Relaxed structures from a DFT study of these cases:
- a Si dangling bond (backed by three Si, a model of the Pb1 centre) with P in place of the Si near the interface of Si4O5N2 on Si(001)
- a Si dangling bond (backed by three Si, a model of the Pb1 centre) near the interface of Si4O5N2 on Si(001)

They can include metastable forms and reference structures, such as a clean host or a free molecule. Learned potentials proposed many of the starting structures, and made any amorphous part.

A periodic cell (H5N22O54PSi153), relaxed in r2SCAN:
235
Lattice="11.5491 0 0 0 11.5491 0 -0.5436 -0.5228 28.8671" pbc="T T T"
O 10.902 7.306 0.161
O 0.4 11.343 0.299
O 3.314 11.336 0.32
Si 10.304 11.412 0.494
Si 9.299 3.841 0.562
O 4.989 6.033 0.595
Si 4.954 11.259 0.632
Si 2.2 3.59 0.659
Si 4.435 7.548 0.666
Si 5.189 3.288 0.823
P 2.203 7.572 0.879
Si 9.464 7.447 1.006
Si 1.853 11.329 1.11
Si 9.568 1.786 1.803
O 5.425 8.063 1.852
Si 5.44 5.254 2.02
Si 1.867 5.602 2.032
Si 9.56 9.574 1.957
Si 5.493 1.466 2.136
Si 1.843 1.825 2.228
Si 9.396 5.513 2.223
Si 1.873 9.333 2.308
Si 5.52 9.656 2.289
Si 7.592 1.715 3.258
Si 11.361 1.853 3.403
Si 7.389 5.605 3.386
Si 11.436 5.577 3.404
Si 7.616 9.632 3.374
Si 3.671 5.556 3.546
Si 11.384 9.423 3.467
Si 3.7 1.721 3.629
Si 3.684 9.557 3.743
Si 7.498 3.651 4.717
Si 7.502 7.597 4.696
Si 7.582 -0.082 4.802
Si 11.4 3.709 4.835
Si 11.367 7.496 4.808
Si 11.388 11.425 4.75
Si 3.709 3.67 4.928
Si 3.708 7.513 4.891
Si 3.635 11.444 5.046
Si 9.427 3.706 6.137
Si 9.413 7.527 6.126
Si 1.75 3.677 6.236
Si 5.657 3.662 6.217
Si 1.74 7.53 6.191
Si 5.653 7.552 6.189
Si 5.659 11.416 6.211
Si 9.491 11.422 6.162
Si 1.667 11.431 6.251
Si 9.468 1.784 7.538
Si 9.426 5.624 7.531
Si 1.712 9.472 7.536
Si 9.45 9.472 7.501
Si 1.725 1.776 7.611
Si 5.635 1.755 7.588
Si 1.749 5.622 7.578
Si 5.656 5.619 7.551
Si 5.625 9.479 7.551
Si 3.686 1.748 8.915
Si 7.552 1.75 8.928
Si 3.704 5.628 8.914
Si 7.542 5.625 8.944
Si 11.357 5.627 8.923
Si 3.654 9.492 8.869
Si 7.546 9.488 8.906
Si 11.359 9.481 8.901
Si 11.364 1.775 8.951
Si -0.173 -0.164 10.308
Si 3.664 -0.171 10.281
Si 7.534 -0.162 10.316
Si -0.174 3.691 10.29
Si 3.689 3.672 10.257
Si 7.53 3.673 10.267
Si -0.171 7.583 10.27
Si 3.665 7.593 10.252
Si 7.538 7.579 10.276
Si 9.44 3.641 11.617
Si 1.774 3.655 11.632
Si 5.605 3.68 11.623
Si 9.467 7.604 11.629
Si 5.588 7.657 11.607
Si 1.766 -0.173 11.684
Si 5.572 -0.161 11.658
Si 9.461 -0.158 11.684
Si 1.751 7.557 11.652
Si 9.482 5.611 12.842
Si 5.542 5.691 12.845
Si 5.567 1.756 13.016
Si 1.757 5.584 12.96
Si 1.748 1.753 13.058
Si 9.446 1.759 13.057
Si 1.805 9.46 13.078
Si 5.62 9.522 13.109
Si 9.452 9.492 13.076
Si 7.518 5.773 14.044
Si -0.212 5.436 14.25
Si 3.697 5.67 14.307
Si -0.182 1.708 14.443
Si 7.482 1.723 14.384
Si 3.676 1.81 14.437
Si -0.15 9.418 14.402
Si 3.716 9.458 14.526
Si 7.558 9.623 14.517
Si 7.33 3.857 15.289
Si -0.126 7.361 15.531
Si 7.53 7.546 15.593
Si 3.612 3.806 15.749
Si -0.184 -0.238 15.813
Si 3.736 -0.102 15.819
Si -0.263 3.612 15.839
Si 3.735 7.472 15.873
Si 7.621 -0.016 16.061
Si 9.067 3.856 16.754
Si 5.624 4.443 16.803
Si 9.486 7.081 16.781
Si 1.684 6.878 16.932
Si 1.748 0.172 17.03
H 1.732 1.671 17.042
Si 5.78 6.797 16.952
Si 1.703 4.369 17.07
Si 5.579 -0.045 17.317
N 9.283 5.425 17.42
Si 9.68 -0.042 17.482
O 8.302 2.756 17.784
O 1.367 7.841 18.234
O 5.359 10.107 18.216
N 5.649 1.34 18.437
O 6.041 3.951 18.351
N 9.768 7.631 18.421
O 10.241 1.116 18.538
O 6.28 6.972 18.512
O 9.469 10.232 18.467
Si 6.901 2.595 18.613
O 1.98 3.709 18.556
Si 9.694 6.004 18.956
Si 1.84 -0.057 19.367
Si 9.38 8.934 19.428
O 11.124 5.438 19.468
N 3.557 -0.107 19.622
O 3.409 8.663 19.57
Si 4.423 9.935 19.559
Si 1.8 8.371 19.693
Si 4.538 1.317 19.8
Si 7.13 7.059 19.893
Si 10.863 1.321 20.043
N 1.042 1.485 19.958
Si 1.92 3.037 20.037
N 7.793 8.662 20.02
O 7.404 2.314 20.116
N 8.478 5.923 20.134
N 1.178 9.987 20.057
N 3.481 2.522 20.578
O 1.348 7.099 20.685
O 7.556 -0.307 20.815
Si 0.437 5.698 20.826
O 10.365 9.023 20.769
O 5.406 9.701 20.821
O 10.597 -0.008 20.915
O 10.143 2.502 20.899
H 6.134 6.833 20.941
O 1.321 4.293 20.98
Si 7.011 9.74 21.078
Si 7.047 1.18 21.243
Si -0.109 10.192 21.185
N 5.366 1.155 21.352
Si 9.005 5.646 21.742
N 10.742 5.868 22.04
H 2.898 0.521 22.095
Si 3.878 1.61 22.081
O 8.616 4.156 22.232
Si 9.25 2.674 22.269
O 7.997 1.649 22.464
O 8.084 6.691 22.573
O 7.31 9.269 22.613
O 0.537 10.371 22.672
Si 7.218 7.818 23.333
O 5.628 7.437 23.387
O 10.174 2.457 23.567
O 3.949 2.047 23.652
H 1.298 4.799 23.743
Si 10.952 6.173 23.729
O 10.774 7.761 24.061
Si 1.002 10.893 24.164
N 0.86 5.497 24.33
O 2.508 -0.063 24.371
H 7.056 4.39 24.354
O 3.211 8.088 24.356
O 9.641 5.543 24.474
O 0.046 0.557 24.624
Si 4.692 7.513 24.707
Si 3.573 1.044 24.921
Si 10.486 1.677 24.944
N 7.822 7.755 24.936
N 0.864 9.489 25.127
N 7.099 4.96 25.188
Si 8.376 6.093 25.331
Si 10.889 8.765 25.337
O 4.904 0.275 25.435
O 4.588 6.026 25.387
O 9.776 9.929 25.419
O 9.203 0.936 25.605
Si 2.183 8.515 25.561
N 5.361 8.609 25.855
O 11.018 2.788 25.978
Si 1.346 5.575 25.99
N 7.262 10.556 26.029
O 3.015 1.963 26.129
Si 7.044 8.834 26.054
Si 5.722 5.151 26.185
Si 8.891 11.026 26.238
O 1.809 7.101 26.266
O 2.468 4.484 26.409
O 2.949 9.429 26.641
Si 5.925 -0.077 26.663
O 10.862 7.925 26.712
N 5.089 3.673 26.798
Si 3.393 3.293 27.015
N -0.01 5.269 27.01
N 8.855 6.163 26.956
Si 4.425 9.114 27.19
O 6.489 1.301 27.308
Si -0.402 3.629 27.345
O 6.268 6.036 27.449
Si 10.448 6.526 27.428
O 7.438 8.385 27.572
O 9.227 11.011 27.83
Si 6.072 2.755 27.931
N 5.101 10.54 27.892
Si 7.611 6.797 27.963
O 0.711 2.864 28.219
O 9.866 3.588 28.293
O 4.272 7.918 28.255
O 7.417 3.454 28.493
N 3.184 2.974 28.726

A periodic cell (H5N22O54PSi153, charge +2), relaxed in r2SCAN:
235
Lattice="11.5491 0 0 0 11.5491 0 -0.5436 -0.5228 28.8671" pbc="T T T"
Si 5.624 7.411 0.013
O 11.042 7.345 0.172
O 0.436 11.323 0.275
O 3.355 11.248 0.36
Si 9.325 3.873 0.537
Si 10.345 11.438 0.493
Si 5.002 11.267 0.617
Si 2.172 3.591 0.682
O 4.952 6.17 0.719
Si 5.159 3.313 0.85
P 2.215 7.513 1.028
Si 9.631 7.521 1.067
Si 1.876 11.283 1.107
O 6.437 8.202 1.153
Si 9.594 1.806 1.786
Si 5.793 9.515 2.03
Si 9.643 9.629 2.014
Si 5.504 1.468 2.125
Si 5.409 5.266 2.079
Si 1.77 5.59 2.078
Si 1.851 1.786 2.22
Si 9.417 5.536 2.203
Si 1.78 9.263 2.304
Si 7.611 1.705 3.239
Si 11.373 1.825 3.405
Si 7.408 5.6 3.385
Si 7.686 9.614 3.41
Si 11.395 5.535 3.481
Si 3.862 9.271 3.467
Si 3.709 1.638 3.611
Si 3.641 5.497 3.572
Si 11.393 9.427 3.578
Si 7.504 3.632 4.705
Si 7.524 7.575 4.712
Si 7.606 -0.086 4.802
Si 11.399 11.428 4.797
Si 3.686 3.583 4.922
Si 11.382 3.652 4.869
Si 3.696 7.434 4.891
Si 11.353 7.465 4.854
Si 3.699 11.231 4.852
Si 1.747 3.623 6.245
Si 5.655 3.634 6.192
Si 9.413 3.663 6.157
Si 1.74 7.49 6.207
Si 5.664 7.514 6.186
Si 9.412 7.493 6.167
Si 1.76 11.335 6.173
Si 5.66 11.342 6.153
Si 9.498 11.403 6.186
Si 5.606 1.704 7.538
Si 5.646 5.578 7.543
Si 9.423 5.581 7.546
Si 1.719 9.433 7.534
Si 5.62 9.442 7.541
Si 9.444 9.447 7.514
Si 1.77 1.691 7.565
Si 9.457 1.751 7.557
Si 1.755 5.574 7.579
Si -0.157 1.71 8.914
Si 3.693 1.707 8.908
Si 7.527 1.698 8.907
Si 3.705 5.592 8.915
Si 7.534 5.586 8.942
Si 11.364 5.586 8.922
Si 11.364 9.448 8.897
Si 3.658 9.456 8.867
Si 7.54 9.451 8.907
Si 7.506 3.627 10.249
Si 3.662 7.558 10.249
Si -0.158 3.634 10.261
Si 3.689 3.635 10.25
Si -0.171 7.546 10.261
Si 7.524 7.541 10.271
Si -0.174 11.348 10.302
Si 3.664 11.344 10.278
Si 7.514 11.351 10.312
Si 1.774 3.617 11.623
Si 5.599 3.644 11.621
Si 9.442 3.588 11.579
Si 1.748 7.526 11.647
Si 5.582 7.624 11.606
Si 9.463 7.569 11.614
Si 1.764 -0.206 11.679
Si 5.564 -0.196 11.661
Si 9.455 -0.192 11.668
Si 9.474 5.567 12.81
Si 5.531 5.658 12.838
Si 1.749 5.551 12.948
Si 5.559 1.726 13.015
Si 9.437 1.722 13.041
Si 1.742 1.721 13.051
Si 1.799 9.43 13.072
Si 5.611 9.49 13.108
Si 9.441 9.459 13.063
Si 7.515 5.737 14.028
Si -0.224 5.402 14.232
Si 3.687 5.64 14.3
Si -0.19 1.678 14.431
Si 7.479 1.694 14.377
Si 3.669 1.783 14.433
Si -0.159 9.389 14.39
Si 3.707 9.431 14.523
Si 7.552 9.595 14.509
Si 7.32 3.829 15.281
Si -0.139 7.329 15.514
Si 7.523 7.514 15.576
Si 3.601 3.779 15.742
Si -0.192 -0.266 15.801
Si 3.728 -0.127 15.814
Si -0.276 3.585 15.824
Si 3.722 7.445 15.863
Si 7.613 -0.041 16.054
Si 9.056 3.834 16.752
Si 5.614 4.421 16.794
Si 9.475 7.057 16.773
Si 5.769 6.775 16.94
Si 1.671 6.854 16.921
Si 1.739 0.16 17.017
H 1.717 1.659 17.012
Si 1.689 4.35 17.057
Si 5.571 -0.061 17.316
N 9.271 5.403 17.417
Si 9.674 -0.057 17.472
O 8.291 2.735 17.777
O 1.352 7.815 18.221
O 5.345 10.092 18.213
O 6.032 3.935 18.341
N 5.642 1.324 18.434
N 9.748 7.617 18.411
O 10.234 1.107 18.519
O 1.954 3.702 18.548
O 6.266 6.961 18.5
O 9.46 10.221 18.459
Si 6.891 2.581 18.609
Si 9.674 5.991 18.952
Si 1.828 -0.061 19.353
Si 9.369 8.923 19.419
O 11.099 5.425 19.474
N 3.542 -0.115 19.62
O 3.391 8.652 19.561
Si 4.403 9.924 19.553
Si 1.782 8.359 19.677
Si 4.525 1.307 19.794
N 1.028 1.478 19.949
Si 7.111 7.058 19.881
Si 10.85 1.316 20.027
Si 1.903 3.031 20.027
N 7.779 8.657 20.015
N 1.16 9.979 20.03
O 7.393 2.312 20.116
N 8.457 5.923 20.134
N 3.47 2.523 20.561
O 1.325 7.095 20.68
O 7.538 -0.309 20.812
Si 0.422 5.691 20.822
O 10.352 9.014 20.763
O 5.387 9.691 20.817
O 10.576 -0.013 20.9
O 10.129 2.497 20.887
H 6.122 6.838 20.94
O 1.305 4.287 20.978
Si 6.991 9.739 21.061
Si 7.032 1.179 21.242
Si -0.121 10.191 21.159
N 5.351 1.157 21.353
Si 8.988 5.638 21.733
N 10.723 5.864 22.046
H 2.883 0.549 22.105
Si 3.865 1.635 22.067
O 8.601 4.154 22.235
Si 9.236 2.672 22.251
O 7.99 1.642 22.463
O 8.088 6.677 22.604
O 7.28 9.264 22.605
O 0.549 10.394 22.64
Si 7.212 7.817 23.314
O 5.63 7.397 23.404
O 3.931 2.099 23.639
O 10.16 2.487 23.559
H 1.295 4.844 23.724
Si 10.933 6.19 23.722
O 10.736 7.778 24.062
Si 1.007 10.926 24.121
N 0.854 5.534 24.321
O 3.212 8.111 24.346
O 2.507 -0.022 24.38
O 9.636 5.565 24.525
O 0.046 0.58 24.59
Si 4.7 7.588 24.703
H 7.178 4.248 24.764
Si 3.574 1.094 24.901
Si 10.516 1.718 24.923
N 7.811 7.803 24.936
N 0.855 9.517 25.082
Si 10.884 8.804 25.311
O 4.917 0.336 25.409
N 7.104 5.062 25.361
Si 8.401 6.188 25.359
O 9.769 9.965 25.419
O 4.608 6.165 25.543
Si 2.165 8.554 25.532
O 9.25 1.002 25.65
N 5.375 8.724 25.802
O -0.455 2.83 25.939
Si 1.351 5.618 25.969
Si 7.056 8.937 26.01
N 7.284 10.649 26.011
O 3.064 2.011 26.144
Si 8.922 -0.465 26.244
Si 5.695 5.223 26.266
O 1.806 7.146 26.26
O 2.479 4.533 26.4
Si 5.938 0.001 26.633
O 2.924 9.515 26.582
O 10.883 7.976 26.704
N 5.081 3.781 26.891
Si 3.373 3.342 27.037
N 0.004 5.301 27.001
N 8.878 6.266 26.994
Si 4.4 9.222 27.11
O 6.481 1.382 27.298
Si -0.397 3.656 27.315
Si 10.51 6.577 27.43
O 7.439 8.5 27.548
O 6.206 6.228 27.737
O 9.24 11.018 27.84
N 5.101 10.603 27.854
Si 6.064 2.799 27.986
Si 7.789 7 28.051
O 4.18 7.939 28.108
O 0.674 2.897 28.248
O 9.814 3.604 28.188
O 7.387 3.532 28.551
N 3.16 3.033 28.747

A periodic cell (H5N22O54PSi153, charge +1, net moment 1 μB), relaxed in r2SCAN:
235
Lattice="11.5491 0 0 0 11.5491 0 -0.5436 -0.5228 28.8671" pbc="T T T"
Si 5.602 7.411 0.022
O 10.997 7.332 0.176
O 0.425 11.323 0.272
O 3.347 11.257 0.341
Si 9.312 3.87 0.55
Si 10.336 11.433 0.496
Si 4.989 11.266 0.62
Si 2.16 3.586 0.687
O 4.93 6.168 0.722
Si 5.154 3.315 0.856
P 2.147 7.49 0.913
Si 9.593 7.515 1.078
Si 1.869 11.264 1.108
O 6.414 8.205 1.156
Si 9.589 1.802 1.792
Si 5.772 9.521 2.041
Si 9.631 9.625 2.017
Si 5.5 1.468 2.124
Si 5.39 5.266 2.088
Si 1.775 5.578 2.059
Si 1.853 1.773 2.213
Si 9.394 5.531 2.215
Si 1.835 9.242 2.28
Si 7.607 1.703 3.244
Si 11.379 1.822 3.404
Si 7.386 5.601 3.392
Si 7.673 9.618 3.409
Si 11.395 5.535 3.46
Si 3.839 9.302 3.487
Si 11.422 9.418 3.534
Si 3.707 1.636 3.615
Si 3.606 5.489 3.563
Si 7.501 3.63 4.71
Si 7.523 7.577 4.716
Si 7.607 -0.087 4.807
Si 11.367 7.468 4.834
Si 11.414 11.413 4.778
Si 3.698 3.584 4.923
Si 11.388 3.657 4.859
Si 3.717 7.435 4.885
Si 3.723 11.238 4.871
Si 1.753 3.623 6.239
Si 5.655 3.627 6.202
Si 9.419 3.663 6.15
Si 1.752 7.489 6.193
Si 5.661 7.509 6.188
Si 9.423 7.495 6.152
Si 1.767 11.339 6.17
Si 5.666 11.357 6.171
Si 9.512 11.398 6.173
Si 5.663 5.577 7.548
Si 9.434 5.584 7.539
Si 1.73 9.431 7.526
Si 5.635 9.44 7.543
Si 9.456 9.446 7.508
Si 1.774 1.69 7.563
Si 5.63 1.704 7.555
Si 9.469 1.747 7.55
Si 1.766 5.576 7.572
Si -0.15 1.715 8.915
Si 3.701 1.71 8.907
Si 7.544 1.704 8.914
Si 3.714 5.592 8.912
Si 7.547 5.585 8.944
Si 11.373 5.587 8.917
Si 11.374 9.448 8.892
Si 3.666 9.458 8.864
Si 7.55 9.452 8.906
Si 3.675 7.559 10.247
Si -0.148 3.637 10.263
Si 3.7 3.635 10.25
Si 7.53 3.629 10.255
Si -0.159 7.548 10.26
Si 7.542 7.542 10.272
Si -0.164 11.348 10.301
Si 3.673 11.344 10.276
Si 7.532 11.351 10.313
Si 1.784 3.621 11.623
Si 5.611 3.647 11.619
Si 9.455 3.596 11.588
Si 1.759 7.527 11.646
Si 5.594 7.626 11.604
Si 9.475 7.571 11.617
Si 1.774 -0.203 11.677
Si 5.575 -0.193 11.658
Si 9.466 -0.189 11.672
Si 9.491 5.571 12.818
Si 5.546 5.659 12.838
Si 5.57 1.727 13.012
Si 9.45 1.727 13.045
Si 1.762 5.553 12.951
Si 1.753 1.724 13.052
Si 1.81 9.432 13.071
Si 5.623 9.492 13.105
Si 9.456 9.461 13.066
Si 7.527 5.741 14.028
Si -0.211 5.409 14.237
Si 3.699 5.643 14.3
Si -0.18 1.684 14.433
Si 7.487 1.699 14.375
Si 3.679 1.787 14.431
Si -0.147 9.393 14.392
Si 3.718 9.435 14.521
Si 7.562 9.597 14.508
Si 7.332 3.833 15.282
Si -0.128 7.336 15.519
Si 7.532 7.518 15.577
Si 3.611 3.782 15.744
Si -0.184 -0.261 15.803
Si 3.737 -0.123 15.813
Si -0.266 3.589 15.829
Si 3.732 7.449 15.863
Si 7.621 -0.038 16.054
Si 9.065 3.838 16.751
Si 5.622 4.424 16.793
Si 9.484 7.061 16.772
Si 5.776 6.777 16.936
Si 1.681 6.856 16.921
Si 1.747 0.163 17.016
H 1.732 1.662 17.023
Si 1.697 4.354 17.056
Si 5.577 -0.059 17.313
N 9.277 5.408 17.419
Si 9.678 -0.055 17.468
O 8.299 2.74 17.784
O 1.361 7.813 18.228
O 5.348 10.096 18.217
O 6.037 3.938 18.344
N 5.647 1.326 18.437
N 9.754 7.62 18.414
O 10.237 1.108 18.519
O 6.267 6.966 18.5
O 9.465 10.226 18.463
Si 6.896 2.584 18.609
O 1.961 3.709 18.553
Si 9.678 5.995 18.952
Si 1.831 -0.059 19.351
Si 9.372 8.927 19.419
O 11.101 5.427 19.481
N 3.544 -0.112 19.623
O 3.394 8.656 19.57
Si 4.406 9.928 19.554
Si 1.784 8.361 19.682
Si 4.528 1.31 19.793
Si 7.113 7.061 19.879
Si 10.852 1.319 20.024
N 1.03 1.481 19.95
Si 1.904 3.034 20.029
N 7.782 8.66 20.015
N 1.162 9.981 20.034
O 7.395 2.313 20.118
N 8.459 5.926 20.133
N 3.471 2.524 20.564
O 1.325 7.098 20.689
O 7.54 -0.308 20.816
Si 0.422 5.694 20.829
O 10.353 9.018 20.767
O 5.389 9.695 20.819
O 10.578 -0.009 20.9
O 10.131 2.499 20.886
H 6.125 6.843 20.938
O 1.306 4.288 20.984
Si 6.993 9.74 21.062
Si 7.033 1.181 21.241
Si -0.121 10.195 21.16
N 5.353 1.159 21.354
Si 8.985 5.64 21.733
H 2.887 0.541 22.103
Si 3.864 1.632 22.068
N 10.719 5.866 22.05
Si 9.236 2.673 22.249
O 8.599 4.154 22.23
O 7.99 1.643 22.464
O 8.08 6.678 22.6
O 7.278 9.263 22.605
O 0.543 10.398 22.644
Si 7.202 7.815 23.313
O 5.618 7.4 23.399
O 3.924 2.097 23.638
O 10.158 2.486 23.558
H 1.266 4.816 23.737
Si 10.923 6.184 23.729
O 10.73 7.771 24.073
Si 0.996 10.927 24.128
N 0.841 5.522 24.325
O 3.201 8.112 24.338
O 2.496 -0.019 24.38
O 9.618 5.56 24.52
O 0.036 0.581 24.598
Si 4.689 7.588 24.701
H 7.18 4.223 24.802
Si 3.564 1.095 24.904
Si 10.501 1.718 24.928
N 7.797 7.799 24.935
N 0.843 9.516 25.084
Si 10.874 8.8 25.322
O 4.907 0.333 25.404
N 7.083 5.064 25.356
Si 8.385 6.184 25.36
O 9.758 9.96 25.42
O 4.595 6.165 25.537
Si 2.156 8.552 25.528
O 9.233 0.995 25.641
N 5.362 8.723 25.799
O -0.485 2.833 25.944
Si 1.338 5.613 25.976
Si 7.043 8.934 26.01
N 7.273 10.645 26.008
O 3.052 2.014 26.141
Si 8.909 -0.469 26.247
O 1.792 7.143 26.245
Si 5.678 5.223 26.27
O 2.469 4.531 26.402
Si 5.925 -0.003 26.634
O 2.915 9.514 26.575
O 10.87 7.972 26.713
N 5.069 3.778 26.889
Si 3.361 3.339 27.047
N -0.011 5.298 27.003
N 8.86 6.262 26.992
Si 4.388 9.221 27.112
O 6.466 1.382 27.291
Si -0.404 3.651 27.327
Si 10.491 6.571 27.439
O 7.427 8.495 27.544
O 6.185 6.226 27.736
O 9.228 11.019 27.839
N 5.093 10.6 27.851
Si 6.055 2.798 27.989
Si 7.769 6.993 28.054
O 4.164 7.934 28.102
O 0.684 2.883 28.229
O 9.821 3.608 28.217
O 7.389 3.525 28.532
N 3.155 3.027 28.75

A periodic cell (H5N22O54PSi153, charge +1, net moment 1 μB), relaxed in r2SCAN:
235
Lattice="11.5491 0 0 0 11.5491 0 -0.5436 -0.5228 28.8671" pbc="T T T"
O 10.908 7.305 0.158
O 0.404 11.337 0.31
O 3.321 11.332 0.336
Si 10.307 11.412 0.487
Si 2.203 3.584 0.649
Si 9.302 3.841 0.554
O 4.995 6.029 0.597
Si 4.963 11.262 0.625
Si 4.446 7.546 0.662
Si 5.192 3.283 0.811
P 2.211 7.567 0.879
Si 9.468 7.444 0.996
Si 1.858 11.326 1.114
Si 9.571 1.785 1.804
O 5.436 8.062 1.848
Si 5.447 5.249 2.017
Si 1.873 5.599 2.034
Si 9.561 9.569 1.955
Si 5.501 1.468 2.14
Si 1.845 1.826 2.233
Si 9.402 5.513 2.22
Si 1.876 9.32 2.312
Si 5.53 9.651 2.294
Si 7.599 1.713 3.258
Si 11.363 1.851 3.402
Si 7.397 5.598 3.383
Si 11.441 5.572 3.401
Si 7.624 9.63 3.377
Si 3.678 5.548 3.542
Si 11.384 9.422 3.463
Si 3.705 1.717 3.625
Si 3.688 9.552 3.742
Si 7.503 3.649 4.718
Si 7.507 7.593 4.694
Si 7.589 -0.084 4.804
Si 11.402 3.708 4.837
Si 11.372 7.493 4.806
Si 11.393 11.421 4.752
Si 3.712 3.666 4.93
Si 3.713 7.505 4.891
Si 3.643 11.437 5.047
Si 9.432 3.702 6.136
Si 9.418 7.525 6.122
Si 1.754 3.674 6.234
Si 5.664 3.659 6.214
Si 1.745 7.528 6.188
Si 5.659 7.549 6.185
Si 1.672 11.429 6.25
Si 5.667 11.414 6.21
Si 9.495 11.421 6.162
Si 9.473 1.783 7.537
Si 5.656 5.616 7.547
Si 9.432 5.622 7.526
Si 1.72 9.469 7.535
Si 5.63 9.475 7.548
Si 9.456 9.469 7.497
Si 1.731 1.774 7.61
Si 5.639 1.754 7.587
Si 1.753 5.619 7.575
Si 3.691 1.746 8.914
Si 7.558 1.748 8.924
Si 11.368 1.772 8.947
Si 3.708 5.628 8.91
Si 7.547 5.625 8.937
Si 11.361 5.627 8.918
Si 3.661 9.49 8.867
Si 7.552 9.485 8.902
Si 11.363 9.479 8.896
Si 3.669 7.589 10.248
Si -0.166 -0.166 10.302
Si 3.67 -0.172 10.278
Si 7.539 -0.164 10.309
Si -0.168 3.689 10.283
Si 3.691 3.672 10.252
Si 7.533 3.673 10.259
Si -0.165 7.58 10.264
Si 7.541 7.576 10.268
Si 9.445 3.639 11.608
Si 1.777 3.654 11.628
Si 5.609 3.68 11.617
Si 1.756 7.557 11.649
Si 9.471 7.603 11.621
Si 5.594 7.655 11.603
Si 1.77 -0.175 11.68
Si 5.579 -0.164 11.655
Si 9.466 -0.16 11.675
Si 9.487 5.609 12.832
Si 5.542 5.689 12.838
Si 5.572 1.757 13.009
Si 9.451 1.755 13.046
Si 1.762 5.584 12.953
Si 1.754 1.751 13.051
Si 1.811 9.458 13.074
Si 5.624 9.52 13.103
Si 9.457 9.49 13.068
Si 7.523 5.771 14.039
Si -0.208 5.435 14.245
Si 3.699 5.67 14.305
Si -0.177 1.705 14.438
Si 7.489 1.721 14.378
Si 3.681 1.808 14.433
Si -0.146 9.416 14.397
Si 3.721 9.458 14.523
Si 7.564 9.622 14.511
Si 7.333 3.855 15.28
Si -0.12 7.359 15.525
Si 7.534 7.545 15.585
Si 3.617 3.804 15.742
Si -0.177 -0.24 15.807
Si 3.74 -0.104 15.815
Si -0.256 3.61 15.83
Si 3.74 7.472 15.869
Si 7.626 -0.018 16.055
Si 9.07 3.854 16.751
Si 5.63 4.442 16.799
Si 9.491 7.077 16.779
Si 5.786 6.797 16.949
Si 1.688 6.878 16.931
Si 1.752 0.171 17.028
H 1.733 1.67 17.03
Si 1.709 4.368 17.069
Si 5.583 -0.045 17.316
N 9.289 5.422 17.413
Si 9.687 -0.043 17.481
O 8.305 2.752 17.773
O 1.369 7.843 18.227
O 5.363 10.105 18.208
O 6.049 3.949 18.342
N 5.653 1.34 18.43
N 9.77 7.629 18.414
O 10.246 1.116 18.53
O 1.986 3.703 18.549
O 6.289 6.97 18.504
O 9.473 10.228 18.457
Si 6.905 2.592 18.609
Si 9.698 6.001 18.954
Si 1.846 -0.058 19.368
Si 9.384 8.932 19.424
O 11.13 5.436 19.46
N 3.562 -0.109 19.614
O 3.414 8.661 19.559
Si 4.428 9.933 19.554
Si 1.805 8.37 19.689
Si 4.542 1.315 19.797
Si 7.134 7.058 19.891
Si 10.868 1.32 20.039
N 1.046 1.483 19.952
Si 1.925 3.034 20.034
N 7.797 8.66 20.015
O 7.411 2.311 20.11
N 8.482 5.92 20.129
N 1.184 9.986 20.054
N 3.487 2.52 20.573
O 1.353 7.097 20.677
O 7.561 -0.309 20.808
Si 0.441 5.696 20.82
O 10.371 9.02 20.762
O 5.411 9.699 20.814
O 10.601 -0.011 20.907
O 10.147 2.501 20.893
H 6.135 6.831 20.935
O 1.325 4.291 20.972
Si 7.016 9.739 21.074
Si 7.053 1.178 21.239
Si -0.105 10.19 21.182
N 5.372 1.153 21.347
Si 9.009 5.644 21.739
N 10.747 5.866 22.035
H 2.904 0.52 22.09
Si 3.884 1.608 22.078
O 8.621 4.153 22.229
Si 9.255 2.672 22.264
O 8.003 1.646 22.459
O 8.089 6.689 22.57
O 7.315 9.267 22.609
O 0.538 10.37 22.669
Si 7.223 7.816 23.329
O 5.633 7.436 23.384
O 3.956 2.044 23.65
O 10.182 2.453 23.56
H 1.316 4.811 23.737
Si 10.958 6.171 23.723
O 10.777 7.759 24.056
Si 1.006 10.89 24.16
N 0.866 5.497 24.328
O 2.514 -0.068 24.367
H 7.061 4.386 24.351
O 3.215 8.087 24.356
O 9.649 5.54 24.472
O 0.053 0.554 24.626
Si 4.696 7.512 24.703
Si 3.578 1.039 24.915
Si 10.491 1.674 24.937
N 7.826 7.752 24.934
N 0.869 9.486 25.125
N 7.105 4.956 25.185
Si 8.381 6.089 25.325
Si 10.893 8.763 25.33
O 4.907 0.272 25.436
O 4.592 6.025 25.384
O 9.78 9.927 25.416
O 9.207 0.936 25.601
Si 2.186 8.514 25.56
N 5.366 8.607 25.854
O 11.019 2.787 25.974
Si 1.351 5.576 25.986
N 7.268 10.553 26.03
O 3.02 1.958 26.127
Si 7.05 8.831 26.051
Si 5.726 5.15 26.179
Si 8.897 11.025 26.23
O 1.816 7.099 26.27
O 2.472 4.483 26.41
O 2.951 9.427 26.644
Si 5.932 -0.079 26.657
O 10.866 7.923 26.708
N 5.093 3.671 26.794
Si 3.397 3.289 27.003
N -0.005 5.268 27.009
N 8.858 6.158 26.953
Si 4.429 9.112 27.185
O 6.497 1.297 27.308
Si -0.399 3.628 27.336
O 6.269 6.032 27.448
Si 10.453 6.525 27.422
O 7.442 8.382 27.571
O 9.237 11.013 27.826
Si 6.077 2.752 27.92
N 5.105 10.539 27.892
Si 7.613 6.793 27.954
O 0.709 2.859 28.218
O 9.87 3.586 28.291
O 4.277 7.922 28.259
O 7.416 3.454 28.497
N 3.187 2.969 28.722
